Relaxed point defects in Mg4CdTe5 (P3m1)

Each is one defect in a periodic cell, named by the atoms that it adds and removes. Nearby atoms may have rearranged, and its site needn't be the most stable one. Unless it was free, the lattice is the bulk crystal's, which may come from another functional.

Sb in place of one Te atom (Cd18Mg72SbTe89, charge -1), relaxed in r2SCAN+rVV10:
180
Lattice="13.709 0 0 6.8545 11.8723 0 0 0 37.2344" pbc="T T T"
Te 4.579 2.646 0.9
Te 9.148 2.648 0.901
Te 13.719 2.653 0.9
Te 6.865 6.601 0.901
Te 11.434 6.607 0.901
Te 16.004 6.606 0.9
Te 9.151 10.561 0.902
Te 13.722 10.56 0.901
Te 18.29 10.561 0.9
Mg 4.561 2.631 3.682
Mg 9.131 2.629 3.682
Mg 13.7 2.631 3.681
Mg 6.844 6.588 3.683
Mg 11.415 6.588 3.683
Mg 15.984 6.588 3.682
Mg 9.13 10.545 3.683
Mg 13.699 10.545 3.683
Mg 18.269 10.545 3.681
Te 6.847 3.949 4.602
Te 11.416 3.949 4.602
Te 15.985 3.95 4.602
Te 9.13 7.907 4.603
Te 13.7 7.907 4.602
Te 18.267 7.908 4.602
Te 11.414 11.865 4.602
Te 15.985 11.862 4.603
Te 20.555 11.865 4.599
Mg 0.011 0.011 7.388
Mg 4.579 0.01 7.391
Mg 9.151 0.009 7.392
Mg 2.296 3.967 7.391
Mg 6.866 3.968 7.391
Mg 11.436 3.966 7.391
Mg 4.581 7.926 7.391
Mg 9.151 7.925 7.392
Mg 13.72 7.925 7.391
Te 4.581 2.649 8.304
Te 9.151 2.648 8.305
Te 13.721 2.647 8.306
Te 6.866 6.606 8.304
Te 11.436 6.604 8.306
Te 16.004 6.606 8.305
Te 9.147 10.563 8.306
Te 13.718 10.564 8.306
Te 18.293 10.564 8.306
Mg 4.559 2.629 11.101
Mg 9.129 2.629 11.102
Mg 13.699 2.628 11.103
Mg 6.845 6.586 11.101
Mg 11.415 6.586 11.101
Mg 15.983 6.585 11.102
Mg 9.13 10.544 11.103
Mg 13.698 10.544 11.102
Mg 18.271 10.544 11.103
Te 6.844 3.948 12.006
Te 11.414 3.949 12.007
Te 15.983 3.947 12.01
Te 9.13 7.905 12.007
Te 13.699 7.905 12.007
Te 18.268 7.904 12.006
Te 11.414 11.863 12.01
Te 15.984 11.862 12.006
Te 20.555 11.863 12.013
Mg 0.013 0.012 14.816
Mg 4.582 0.01 14.814
Mg 9.151 0.01 14.811
Mg 2.297 3.968 14.814
Mg 6.867 3.968 14.811
Mg 11.438 3.968 14.812
Mg 4.583 7.926 14.811
Mg 9.153 7.927 14.812
Mg 13.722 7.925 14.811
Te 4.583 2.649 15.694
Te 9.153 2.65 15.691
Te 13.722 2.649 15.697
Te 6.869 6.606 15.693
Te 11.438 6.607 15.693
Te 16.006 6.608 15.693
Te 9.152 10.564 15.697
Te 13.721 10.563 15.694
Te 18.292 10.564 15.693
Cd 4.552 2.62 18.538
Cd 9.122 2.622 18.537
Cd 13.692 2.616 18.546
Cd 6.839 6.578 18.538
Cd 11.406 6.579 18.538
Cd 15.978 6.58 18.538
Cd 9.118 10.539 18.545
Cd 13.693 10.535 18.538
Cd 18.267 10.54 18.541
Te 6.842 3.944 19.524
Te 11.409 3.947 19.519
Te 15.985 3.948 19.519
Te 9.127 7.9 19.52
Te 13.697 7.902 19.523
Te 18.269 7.902 19.516
Te 11.416 11.86 19.519
Te 15.981 11.862 19.516
Te 20.551 11.859 19.533
Mg 4.581 0.013 22.333
Mg 9.162 0.012 22.331
Mg 2.299 3.972 22.333
Mg 6.874 3.975 22.338
Mg 11.448 3.97 22.334
Mg 4.586 7.938 22.331
Mg 9.158 7.936 22.334
Mg 13.725 7.931 22.337
Mg 0.019 0.015 22.357
Te 4.589 2.655 23.203
Te 9.158 2.652 23.203
Te 13.729 2.667 23.176
Te 6.871 6.615 23.203
Te 11.441 6.61 23.196
Te 16.012 6.612 23.194
Te 9.169 10.562 23.18
Te 13.726 10.571 23.195
Te 18.287 10.564 23.179
Cd 13.707 2.475 26.043
Cd 11.392 6.566 26.048
Cd 15.988 6.573 26.043
Cd 13.688 10.548 26.042
Cd 8.999 10.611 26.049
Cd 4.546 2.616 26.055
Cd 9.147 2.614 26.056
Cd 6.839 6.605 26.057
Cd 18.376 10.609 26.052
Te 11.447 3.937 27.001
Te 15.97 3.946 27.009
Te 6.852 3.951 27.013
Te 9.14 7.928 27.005
Te 13.695 7.901 27.018
Te 18.257 7.922 27.007
Te 11.403 11.848 27.01
Te 15.986 11.845 27.01
Sb 20.544 11.854 27.09
Mg 0.016 0.015 29.81
Mg 4.578 0.008 29.786
Mg 9.165 0.009 29.785
Mg 2.295 3.967 29.785
Mg 6.873 3.972 29.795
Mg 11.451 3.966 29.779
Mg 4.586 7.94 29.784
Mg 9.155 7.941 29.782
Mg 13.725 7.929 29.803
Te 4.586 2.65 30.715
Te 9.161 2.651 30.715
Te 13.727 2.669 30.748
Te 6.871 6.613 30.715
Te 11.435 6.608 30.713
Te 16.015 6.608 30.716
Te 9.169 10.56 30.749
Te 13.726 10.571 30.718
Te 18.281 10.56 30.749
Mg 4.56 2.629 33.493
Mg 9.132 2.629 33.493
Mg 13.7 2.635 33.506
Mg 6.845 6.589 33.493
Mg 11.414 6.585 33.489
Mg 15.985 6.587 33.492
Mg 9.135 10.541 33.506
Mg 13.7 10.544 33.493
Mg 18.265 10.541 33.507
Te 6.845 3.949 34.426
Te 2.28 3.951 34.433
Te 11.411 3.951 34.434
Te 4.56 7.9 34.436
Te 9.131 7.9 34.434
Te 13.698 7.905 34.426
Te 11.42 11.866 34.434
Te 15.98 11.866 34.435
Te 20.556 11.864 34.436
Mg 0.012 0.011 37.21
Mg 4.582 0.007 37.21
Mg 9.15 0.009 37.209
Mg 2.296 3.968 37.208
Mg 6.863 3.964 37.206
Mg 11.432 3.969 37.209
Mg 4.581 7.922 37.21
Mg 9.148 7.922 37.209
Mg 13.719 7.923 37.205

Sb in place of one Te atom (Cd18Mg72SbTe89, atomic moments summing to 0.5 μB), relaxed in r2SCAN+rVV10:
180
Lattice="13.709 0 0 6.8545 11.8723 0 0 0 37.2344" pbc="T T T"
Te 4.575 2.642 0.892
Te 9.14 2.642 0.89
Te 13.712 2.647 0.889
Te 6.857 6.595 0.89
Te 11.43 6.602 0.89
Te 15.996 6.603 0.889
Te 9.147 10.555 0.89
Te 13.717 10.555 0.89
Te 18.285 10.557 0.889
Mg 4.557 2.629 3.682
Mg 9.126 2.626 3.681
Mg 13.696 2.629 3.68
Mg 6.841 6.584 3.681
Mg 11.411 6.585 3.681
Mg 15.98 6.585 3.68
Mg 9.127 10.542 3.681
Mg 13.696 10.542 3.681
Mg 18.266 10.543 3.681
Te 6.843 3.947 4.593
Te 11.412 3.946 4.592
Te 15.981 3.947 4.592
Te 9.126 7.905 4.591
Te 13.696 7.904 4.591
Te 18.266 7.905 4.592
Te 11.412 11.863 4.591
Te 15.982 11.861 4.594
Te 20.552 11.864 4.589
Mg 0.007 0.007 7.382
Mg 4.575 0.007 7.384
Mg 9.148 0.006 7.386
Mg 2.293 3.963 7.385
Mg 6.863 3.965 7.384
Mg 11.432 3.965 7.384
Mg 4.578 7.922 7.384
Mg 9.147 7.923 7.384
Mg 13.717 7.922 7.383
Te 4.579 2.645 8.295
Te 9.147 2.645 8.295
Te 13.716 2.643 8.295
Te 6.863 6.603 8.294
Te 11.432 6.603 8.295
Te 16.001 6.602 8.295
Te 9.143 10.56 8.296
Te 13.715 10.561 8.295
Te 18.288 10.56 8.297
Mg 4.554 2.624 11.087
Mg 9.125 2.626 11.086
Mg 13.694 2.625 11.088
Mg 6.84 6.582 11.086
Mg 11.41 6.583 11.086
Mg 15.979 6.582 11.087
Mg 9.125 10.542 11.088
Mg 13.695 10.54 11.086
Mg 18.266 10.541 11.089
Te 6.839 3.943 11.995
Te 11.409 3.946 11.996
Te 15.979 3.944 12
Te 9.126 7.902 11.995
Te 13.695 7.902 11.995
Te 18.264 7.902 11.996
Te 11.411 11.858 11.999
Te 15.98 11.86 11.995
Te 20.55 11.86 12.002
Mg 0.007 0.007 14.793
Mg 4.575 0.005 14.791
Mg 9.143 0.004 14.788
Mg 2.29 3.963 14.792
Mg 6.859 3.961 14.788
Mg 11.429 3.964 14.789
Mg 4.574 7.919 14.788
Mg 9.144 7.92 14.788
Mg 13.713 7.92 14.788
Te 4.574 2.642 15.685
Te 9.143 2.641 15.679
Te 13.713 2.645 15.681
Te 6.858 6.599 15.68
Te 11.428 6.602 15.682
Te 15.997 6.602 15.683
Te 9.144 10.557 15.681
Te 13.713 10.557 15.685
Te 18.284 10.558 15.678
Cd 4.536 2.61 18.514
Cd 9.105 2.612 18.507
Cd 13.678 2.619 18.51
Cd 6.823 6.565 18.508
Cd 11.396 6.57 18.51
Cd 15.962 6.57 18.511
Cd 9.113 10.524 18.51
Cd 13.678 10.524 18.512
Cd 18.246 10.526 18.506
Te 6.825 3.932 19.511
Te 11.392 3.935 19.503
Te 15.967 3.938 19.512
Te 9.112 7.888 19.502
Te 13.684 7.891 19.515
Te 18.252 7.892 19.505
Te 11.4 11.847 19.512
Te 15.966 11.849 19.506
Te 20.538 11.852 19.489
Mg 0.015 0.013 22.279
Mg 4.565 0 22.305
Mg 9.128 0.01 22.295
Mg 6.845 3.954 22.304
Mg 11.417 3.957 22.294
Mg 15.987 3.958 22.304
Mg 4.569 7.902 22.294
Mg 9.134 7.91 22.292
Mg 13.706 7.916 22.308
Te 18.282 10.556 23.14
Te 4.56 2.636 23.194
Te 9.131 2.64 23.194
Te 13.699 2.646 23.168
Te 6.851 6.591 23.195
Te 11.42 6.595 23.181
Te 15.992 6.598 23.198
Te 9.137 10.543 23.167
Te 13.708 10.556 23.199
Cd 18.293 10.531 25.944
Cd 13.579 2.499 26.001
Cd 4.501 2.589 26.025
Cd 9.103 2.617 26.026
Cd 6.826 6.547 26.027
Cd 15.953 6.549 26.024
Cd 11.391 6.563 26.008
Cd 8.947 10.474 25.995
Cd 13.656 10.522 26.026
Te 6.797 3.905 27.017
Te 15.91 3.898 26.997
Te 11.381 3.951 27.02
Te 9.119 7.859 27.023
Te 13.687 7.891 27.021
Te 18.262 7.911 27.012
Te 11.326 11.812 26.995
Te 16.002 11.838 27.009
Sb 20.548 11.861 27.129
Mg 9.153 0.003 29.817
Mg 6.849 3.956 29.812
Mg 11.427 3.957 29.809
Mg 15.987 3.955 29.798
Mg 4.577 7.927 29.817
Mg 9.137 7.92 29.813
Mg 13.708 7.916 29.818
Mg 11.414 11.871 29.799
Mg 0.016 0.015 29.908
Te 4.563 2.636 30.707
Te 9.137 2.641 30.713
Te 6.853 6.594 30.715
Te 11.421 6.597 30.715
Te 16 6.596 30.702
Te 13.711 10.563 30.698
Te 18.272 10.551 30.744
Te 13.709 2.673 30.759
Te 9.163 10.541 30.758
Mg 4.548 2.621 33.503
Mg 9.12 2.622 33.508
Mg 13.691 2.638 33.538
Mg 6.836 6.58 33.509
Mg 11.406 6.58 33.507
Mg 15.977 6.58 33.5
Mg 9.133 10.532 33.538
Mg 13.691 10.538 33.498
Mg 18.259 10.536 33.53
Te 6.833 3.94 34.414
Te 11.397 3.947 34.431
Te 15.985 3.949 34.429
Te 9.122 7.891 34.431
Te 13.693 7.9 34.414
Te 18.26 7.894 34.424
Te 11.417 11.861 34.429
Te 15.971 11.858 34.422
Te 20.551 11.862 34.427
Mg 0.007 0.006 37.219
Mg 4.579 0.004 37.219
Mg 9.144 0.005 37.214
Mg 2.292 3.964 37.219
Mg 6.857 3.959 37.207
Mg 11.424 3.964 37.219
Mg 4.574 7.918 37.215
Mg 9.142 7.915 37.219
Mg 13.713 7.919 37.208

Ge in place of one Te atom (Cd8GeMg32Te39), relaxed in r2SCAN+rVV10:
80
Lattice="9.1393 0 0 4.5697 7.9149 0 0 0 37.2344" pbc="T T T"
Mg 2.311 3.934 0.021
Te 4.62 2.642 0.903
Te 9.141 2.654 0.903
Te 6.872 6.625 0.905
Te 11.462 6.598 0.873
Mg 4.568 2.622 3.693
Mg 9.118 2.626 3.692
Mg 6.84 6.588 3.694
Mg 11.418 6.582 3.668
Te 6.84 3.95 4.61
Te 11.41 3.94 4.586
Te 9.131 7.893 4.596
Te 13.69 7.902 4.603
Mg 0.015 0.019 7.393
Mg 4.59 0.014 7.388
Mg 2.302 3.971 7.378
Mg 6.872 3.978 7.402
Te 4.587 2.656 8.297
Te 9.162 2.66 8.308
Te 6.874 6.622 8.306
Te 11.446 6.609 8.3
Mg 4.549 2.624 11.088
Mg 9.124 2.627 11.1
Mg 6.833 6.587 11.098
Mg 11.411 6.575 11.09
Te 6.83 3.943 12
Te 11.408 3.939 12.019
Te 9.125 7.897 11.997
Te 13.683 7.901 12.014
Mg 4.592 0.009 14.782
Mg 9.135 0.031 14.809
Mg 2.307 3.967 14.814
Mg 6.857 3.98 14.788
Te 4.596 2.639 15.698
Te 9.143 2.676 15.689
Te 6.866 6.628 15.664
Te 11.435 6.608 15.708
Cd 4.556 2.579 18.527
Cd 9.059 2.632 18.518
Cd 6.819 6.591 18.48
Cd 11.356 6.55 18.542
Te 2.27 3.902 19.485
Te 6.806 3.992 19.537
Te 13.672 7.909 19.472
Te 9.101 7.883 19.588
Mg 9.139 0.071 22.25
Mg 2.343 3.892 22.262
Mg 6.811 4.138 22.336
Mg 9.09 7.886 22.403
Te 9.103 2.74 23.087
Te 11.451 6.541 23.085
Te 4.638 2.626 23.219
Te 6.757 6.737 23.411
Cd 11.686 6.015 25.823
Cd 8.914 2.475 25.868
Cd 4.871 2.625 26.06
Cd 5.404 6.581 26.05
Te 2.345 3.497 26.999
Te 6.928 4.366 26.953
Te 5.596 0.059 27.142
Ge 8.35 0.439 27.346
Mg 6.884 4.041 29.732
Mg 2.37 3.815 29.797
Mg 9.089 0.012 29.866
Mg 9.42 7.847 29.898
Te 6.95 6.716 30.6
Te 4.704 2.594 30.726
Te 9.14 2.694 30.712
Te 11.569 6.387 30.865
Mg 6.869 6.625 33.414
Mg 4.615 2.6 33.517
Mg 9.118 2.647 33.501
Mg 11.449 6.49 33.634
Te 6.85 4.001 34.403
Te 4.58 7.909 34.402
Te 9.157 7.871 34.428
Te 2.304 3.84 34.474
Mg 0.029 0.023 37.194
Mg 4.592 0.003 37.22
Mg 6.874 3.996 37.2

Ge in place of one Te atom (Cd8GeMg32Te39, charge +2), relaxed in r2SCAN+rVV10:
80
Lattice="9.1393 0 0 4.5697 7.9149 0 0 0 37.2344" pbc="T T T"
Mg 6.872 3.802 0.004
Mg 4.691 7.578 0.006
Mg 2.507 3.787 0.096
Mg 9.274 7.746 0.14
Te 9.249 2.397 0.673
Te 6.988 6.402 0.897
Te 11.552 6.407 0.948
Te 4.714 2.445 1.012
Mg 9.193 2.471 3.728
Mg 6.918 6.443 3.743
Mg 4.641 2.471 3.833
Mg 11.498 6.442 3.788
Te 2.319 3.787 4.565
Te 6.936 3.806 4.575
Te 9.197 7.737 4.605
Te 4.64 7.771 4.574
Mg 2.329 3.887 7.406
Mg 6.923 3.902 7.414
Mg 9.197 7.844 7.434
Mg 4.63 7.866 7.418
Te 4.629 2.588 8.25
Te 9.196 2.586 8.287
Te 6.907 6.543 8.278
Te 11.492 6.53 8.26
Mg 4.533 2.627 11.064
Mg 9.103 2.635 11.092
Mg 6.817 6.59 11.084
Mg 11.392 6.571 11.07
Te 11.387 3.94 11.983
Te 6.806 3.951 11.964
Te 9.107 7.902 11.957
Te 13.658 7.908 11.96
Mg 4.521 0.086 14.744
Mg 9.048 0.119 14.74
Mg 6.779 4.07 14.749
Mg 11.366 4.041 14.771
Te 6.772 6.729 15.616
Te 4.517 2.722 15.656
Te 9.058 2.755 15.664
Te 11.368 6.686 15.673
Cd 4.414 2.714 18.448
Cd 6.644 6.748 18.398
Cd 8.908 2.734 18.461
Cd 11.258 6.668 18.469
Te 11.263 4.022 19.45
Te 4.407 0.081 19.474
Te 8.962 0.131 19.547
Te 6.667 4.148 19.466
Mg 4.465 0.101 22.213
Mg 11.431 4.113 22.171
Mg 6.716 4.42 22.193
Mg 9.077 0.335 22.292
Te 4.604 2.777 23.032
Te 8.992 3.051 23.097
Te 11.397 6.734 23.12
Te 6.721 6.991 23.429
Cd 8.188 3.115 25.724
Cd 10.77 6.021 25.697
Cd 4.707 2.687 25.767
Cd 6.653 7.419 26.3
Te 4.851 0.112 27.047
Te 2.324 3.603 26.989
Ge 9.626 1.518 27.147
Te 6.356 4.67 27.069
Mg 6.898 3.826 29.663
Te 9.217 2.149 29.805
Mg 2.443 3.729 29.809
Mg 9.316 7.824 29.829
Te 4.72 2.503 30.8
Te 11.466 6.32 30.798
Te 7.112 6.389 30.751
Mg 4.703 7.651 31.206
Mg 7.165 6.332 33.534
Mg 4.71 2.368 33.574
Mg 11.409 6.293 33.594
Te 4.711 7.627 34.193
Te 6.958 3.734 34.413
Te 2.47 3.704 34.514
Te 9.281 7.719 34.577
Mg 9.27 2.398 34.961

Ge in place of one Te atom (Cd8GeMg32Te39, charge +1, atomic moments summing to 0.5 μB), relaxed in r2SCAN+rVV10:
80
Lattice="9.1393 0 0 4.5697 7.9149 0 0 0 37.2344" pbc="T T T"
Mg 2.311 3.936 0.025
Mg 9.166 7.908 0
Te 11.466 6.595 0.845
Te 4.62 2.638 0.863
Te 9.149 2.655 0.88
Te 6.881 6.616 0.887
Mg 4.57 2.622 3.682
Mg 9.125 2.63 3.694
Mg 6.846 6.589 3.701
Mg 11.424 6.583 3.668
Te 2.278 3.942 4.566
Te 6.841 3.948 4.589
Te 9.138 7.896 4.576
Te 13.694 7.904 4.584
Mg 0.014 0.019 7.386
Mg 4.591 0.014 7.381
Mg 2.302 3.972 7.371
Mg 6.871 3.977 7.39
Te 4.588 2.656 8.286
Te 9.161 2.661 8.295
Te 6.874 6.621 8.293
Te 11.446 6.609 8.291
Mg 4.548 2.622 11.073
Mg 9.121 2.626 11.085
Mg 6.832 6.586 11.082
Mg 11.408 6.573 11.079
Te 6.826 3.943 12
Te 11.406 3.936 12.018
Te 9.122 7.897 11.998
Te 13.681 7.9 12.009
Mg 4.589 0.011 14.77
Mg 9.132 0.029 14.788
Mg 2.308 3.966 14.797
Mg 6.85 3.982 14.774
Te 4.593 2.638 15.723
Te 9.139 2.675 15.685
Te 6.863 6.629 15.674
Te 11.431 6.606 15.716
Cd 4.539 2.56 18.526
Cd 9.044 2.624 18.482
Cd 11.343 6.541 18.519
Cd 6.796 6.577 18.463
Te 2.249 3.893 19.5
Te 6.798 3.981 19.55
Te 13.653 7.907 19.487
Te 9.085 7.858 19.609
Mg 9.14 0.045 22.226
Mg 2.309 3.865 22.241
Mg 6.798 4.126 22.31
Mg 9.085 7.867 22.384
Te 11.455 6.514 23.109
Te 4.619 2.61 23.199
Te 9.075 2.703 23.162
Te 6.742 6.721 23.448
Cd 11.61 5.943 25.81
Cd 8.973 2.78 25.93
Cd 4.869 2.589 25.979
Cd 5.407 6.575 26.028
Te 6.846 4.355 27.019
Te 5.611 0.061 27.143
Te 2.391 3.475 27.065
Ge 8.303 0.529 27.22
Mg 6.858 4.041 29.804
Mg 2.394 3.823 29.862
Mg 9.445 7.875 29.946
Mg 0.022 0.033 29.965
Te 6.988 6.716 30.584
Te 9.141 2.7 30.677
Te 4.705 2.595 30.763
Te 11.62 6.419 30.831
Mg 6.884 6.62 33.449
Mg 9.118 2.629 33.532
Mg 4.619 2.593 33.586
Mg 11.48 6.501 33.66
Te 2.298 3.848 34.436
Te 6.862 3.998 34.388
Te 4.603 7.904 34.395
Te 9.176 7.854 34.405
Mg 0.039 0.02 37.227
Mg 6.881 3.99 37.218

Ge in place of one Te atom (Cd8GeMg32Te39, charge -2), relaxed in r2SCAN+rVV10:
80
Lattice="9.1393 0 0 4.5697 7.9149 0 0 0 37.2344" pbc="T T T"
Mg 0.028 0.004 0.041
Mg 2.29 3.963 0.097
Mg 6.9 3.971 0.078
Mg 9.152 7.914 0.1
Te 9.163 2.625 0.945
Te 4.603 2.658 0.892
Te 6.866 6.606 0.939
Te 11.46 6.612 0.909
Mg 9.124 2.506 3.84
Mg 4.571 2.636 3.763
Mg 6.751 6.622 3.833
Mg 11.504 6.633 3.79
Te 11.403 3.946 4.537
Te 9.127 7.893 4.526
Te 6.851 3.939 4.601
Te 13.687 7.879 4.807
Mg 4.584 0.006 7.384
Mg 11.43 3.97 7.394
Mg 6.876 3.964 7.456
Te 4.574 2.645 8.287
Te 9.168 2.691 8.274
Te 6.922 6.591 8.265
Te 11.387 6.58 8.265
Mg 4.575 7.91 9.024
Mg 4.537 2.622 11.115
Mg 11.505 6.64 11.14
Mg 6.747 6.65 11.147
Mg 9.132 2.479 11.161
Ge 4.545 7.87 11.664
Te 6.845 3.941 11.924
Te 11.385 3.951 11.986
Te 9.126 7.888 12
Mg 4.57 7.902 14.188
Mg 4.589 0.015 14.729
Mg 6.909 3.991 14.663
Mg 11.428 3.979 14.718
Te 9.164 2.567 15.568
Te 11.491 6.642 15.604
Te 6.816 6.654 15.579
Te 4.609 2.678 15.661
Cd 9.099 2.592 18.333
Cd 6.805 6.567 18.344
Cd 4.537 2.61 18.433
Cd 11.418 6.579 18.368
Te 6.858 3.952 19.472
Te 11.389 3.953 19.465
Te 9.125 7.882 19.465
Te 13.703 7.909 19.49
Mg 4.565 0.014 22.213
Mg 9.143 0.023 22.233
Mg 6.863 3.981 22.219
Mg 11.414 3.981 22.213
Te 4.57 2.661 23.159
Te 9.142 2.662 23.197
Te 6.858 6.617 23.193
Te 11.425 6.62 23.18
Cd 4.529 2.608 25.966
Cd 9.101 2.602 26.007
Cd 6.817 6.564 26.004
Cd 11.379 6.561 25.99
Te 6.826 3.937 27.04
Te 11.409 3.94 27.041
Te 9.119 7.908 27.041
Te 13.682 7.893 27.049
Mg 0.016 0.007 29.845
Mg 4.592 0.018 29.837
Mg 2.309 3.971 29.836
Mg 6.864 3.962 29.834
Te 9.161 2.655 30.733
Te 6.882 6.605 30.735
Te 4.587 2.651 30.765
Te 11.441 6.608 30.757
Mg 4.569 2.626 33.597
Mg 9.145 2.628 33.554
Mg 6.866 6.578 33.557
Mg 11.419 6.58 33.584
Te 4.575 7.898 34.429
Te 2.276 3.94 34.471
Te 6.862 3.942 34.454
Te 9.134 7.896 34.472

Ag in place of one Cd atom (AgCd7Mg32Te40, charge +1), loosely relaxed in r2SCAN+rVV10:
80
Lattice="9.1393 0 0 4.5697 7.9149 0 0 0 37.2344" pbc="T T T"
Mg 4.593 0.068 0.015
Mg 2.326 4.003 0.008
Mg 6.894 3.968 0.017
Mg 4.611 7.907 0.049
Te 4.603 2.695 0.906
Te 9.195 2.653 0.859
Te 6.916 6.607 0.887
Te 11.436 6.639 0.887
Mg 4.558 2.643 3.715
Mg 9.138 2.625 3.677
Mg 6.856 6.581 3.701
Mg 11.409 6.594 3.699
Te 4.558 0 4.593
Te 6.856 3.937 4.586
Te 11.405 3.956 4.59
Te 4.563 7.901 4.577
Mg 0.019 0.02 7.38
Mg 4.588 0.027 7.389
Mg 2.301 3.987 7.39
Mg 6.877 3.974 7.387
Te 4.587 2.667 8.292
Te 9.163 2.658 8.289
Te 6.876 6.617 8.282
Te 11.444 6.628 8.298
Mg 4.542 2.628 11.078
Mg 9.123 2.616 11.072
Mg 6.838 6.579 11.064
Mg 11.402 6.589 11.085
Te 6.835 3.938 11.982
Te 11.394 3.946 12.003
Te 4.556 7.893 12.001
Te 9.109 7.904 12.002
Mg 0.029 0.009 14.774
Mg 4.567 0.029 14.771
Mg 6.874 3.967 14.75
Mg 11.427 3.987 14.776
Te 9.148 2.648 15.687
Te 4.584 2.673 15.677
Te 6.877 6.591 15.702
Te 11.432 6.636 15.661
Cd 11.352 6.61 18.449
Cd 4.514 2.624 18.468
Cd 9.066 2.566 18.483
Cd 6.814 6.462 18.504
Te 11.361 3.973 19.444
Te 4.499 0.001 19.496
Te 4.554 7.842 19.503
Te 6.825 3.862 19.641
Mg 4.546 0.146 22.242
Mg 11.455 4.056 22.173
Mg 4.658 7.878 22.248
Mg 6.983 3.924 22.418
Te 11.403 6.711 23.134
Te 9.319 2.571 23.209
Te 6.952 6.582 23.248
Te 4.536 2.782 23.313
Cd 3 2.406 25.651
Ag 9.241 1.613 25.766
Cd 11.265 6.955 25.879
Cd 7.124 6.414 26.043
Te 4.464 0.429 27.043
Te 7.851 3.793 27.074
Te 10.63 4.354 27.195
Te 4.651 7.193 27.183
Mg 4.554 0.175 29.876
Mg 7.145 3.946 29.922
Mg 4.667 7.781 29.934
Mg 11.38 4.079 30.062
Te 4.662 2.855 30.607
Te 7.007 6.57 30.779
Te 11.386 6.745 30.773
Te 9.291 2.487 30.861
Mg 4.587 2.706 33.482
Mg 6.906 6.57 33.608
Mg 11.39 6.643 33.604
Mg 9.181 2.565 33.68
Te 4.556 0.087 34.422
Te 6.884 3.924 34.429
Te 11.44 3.987 34.413
Te 4.594 7.834 34.468
